Relaxed surfaces of Mn3WSe6 (R3)

Miller indices refer to the conventional cell with roughly a = 6.5 Å, c = 17.5 Å. A slab's termination, or an adsorbate's site, needn't be the most stable one. Unless it was free, the lattice is the bulk crystal's, which may come from another functional.

A (11-23) slab (9 Mn, 18 Se and 3 W atoms, net moment 13.7 μB), relaxed in RPBE with the first 10 atoms held:
30
Lattice="7.0189 0 0 3.1 10.9973 0 0 0 22.1527" pbc="T T F"
W 5.15 2.505 10.249
Se 2.773 3.201 11.238
Se 3.727 6.964 11.421
Se 4.721 10.414 11.384
Mn 9.44 9.21 11.541
Mn 1.568 5.494 11.646
Mn 0.679 1.787 11.729
Se 5.22 0.598 11.819
Se 6.24 4.118 11.772
Se 7.209 7.828 11.904
Se 2.748 9.028 8.193
Se 3.696 1.243 8.337
Se 4.638 4.458 8.384
Se 6.122 8.412 8.375
Mn 2.462 3.345 8.795
Se 7.237 1.894 8.927
Se 8.134 5.502 8.901
Mn 4.065 6.866 8.936
Mn 4.878 10.658 8.927
W 8.173 7.797 9.529
W 5.142 8.522 13.266
Se 2.802 9.142 14.24
Mn 5.684 0.616 14.345
Se 0.748 1.896 14.331
Se 1.583 5.453 14.313
Mn 6.503 4.051 14.35
Mn 7.527 7.667 14.402
Se 5.398 6.498 14.772
Se 6.503 9.92 14.794
Se 4.721 2.636 15.207

A (11-23) slab (9 Mn, 18 Se and 3 W atoms, net moment 13.7 μB), relaxed in RPBE with the first 19 atoms held:
30
Lattice="7.0189 0 0 3.1 10.9973 0 0 0 22.1527" pbc="T T F"
Se 4.721 2.636 5.695
Se 5.398 6.498 6.131
Se 6.503 9.92 6.109
Mn 7.527 7.667 6.501
Mn 5.684 0.616 6.557
Se 0.748 1.896 6.572
Mn 6.503 4.051 6.552
Se 1.583 5.453 6.589
Se 2.802 9.142 6.662
W 5.142 8.522 7.636
Se 7.209 7.828 8.999
Se 5.22 0.598 9.084
Se 6.24 4.118 9.131
Mn 0.679 1.787 9.174
Mn 1.568 5.494 9.257
Mn 9.44 9.21 9.362
Se 3.727 6.964 9.481
Se 4.721 10.414 9.519
Se 2.773 3.201 9.665
W 5.174 2.505 10.716
W 8.187 7.792 11.37
Se 7.254 1.886 12
Se 8.143 5.501 12.013
Mn 4.073 6.873 11.964
Mn 4.896 10.636 11.976
Mn 2.468 3.348 12.103
Se 4.648 4.464 12.523
Se 6.134 8.401 12.533
Se 3.7 1.243 12.577
Se 2.756 9.028 12.711

A (11-23) slab with H added as an adsorbate (1 H, 9 Mn, 18 Se and 3 W atoms, net moment 15.1 μB), relaxed in RPBE with the first 12 atoms held:
31
Lattice="7.0189 0 0 3.1 10.9973 0 0 0 22.1527" pbc="T T F"
Se 2.748 9.028 6.943
Se 3.696 1.243 7.087
Se 4.638 4.458 7.134
Se 6.122 8.412 7.125
Mn 2.462 3.345 7.545
Se 7.237 1.894 7.677
Se 8.134 5.502 7.651
Mn 4.065 6.866 7.686
Mn 4.878 10.658 7.677
W 8.173 7.797 8.279
W 5.15 2.505 8.999
Se 2.773 3.201 9.988
Se 3.675 7.004 10.204
Se 4.625 10.46 10.281
Mn 9.412 9.195 10.407
Se 5.126 0.536 10.464
Se 6.217 4.178 10.464
Mn 1.582 5.483 10.485
Se 7.138 7.954 10.521
Mn 0.6 1.899 10.633
W 5.109 8.539 11.988
Mn 5.563 0.56 13.03
Mn 7.509 7.718 13.03
Se 0.656 1.909 13.149
Mn 6.45 4.105 13.067
Se 8.546 5.495 13.096
Se 2.732 9.11 13.076
Se 5.434 6.526 13.544
Se 6.477 9.904 13.583
Se 4.46 2.722 14.075
H 5.229 2.532 15.331

A (11-23) slab (9 Mn, 18 Se and 3 W atoms, net moment 14.4 μB), relaxed in RPBE with the first 12 atoms held:
30
Lattice="7.0189 0 0 3.1 10.9973 0 0 0 22.1527" pbc="T T F"
Se 2.748 9.028 6.943
Se 3.696 1.243 7.087
Se 4.638 4.458 7.134
Se 6.122 8.412 7.125
Mn 2.462 3.345 7.545
Se 7.237 1.894 7.677
Se 8.134 5.502 7.651
Mn 4.065 6.866 7.686
Mn 4.878 10.658 7.677
W 8.173 7.797 8.279
W 5.15 2.505 8.999
Se 2.773 3.201 9.988
Se 3.627 7.023 10.192
Se 4.598 10.463 10.283
Mn 9.37 9.212 10.413
Se 5.097 0.526 10.462
Se 6.208 4.2 10.454
Se 7.115 7.945 10.521
Mn 1.579 5.461 10.556
Mn 0.563 1.91 10.654
W 5.08 8.552 11.996
Mn 5.525 0.606 13.018
Mn 7.465 7.717 13.043
Mn 6.374 4.058 13.05
Se 8.491 5.483 13.13
Se 2.708 9.138 13.054
Se 0.597 1.894 13.207
Se 5.376 6.529 13.515
Se 6.449 9.92 13.581
Se 4.521 2.659 13.771
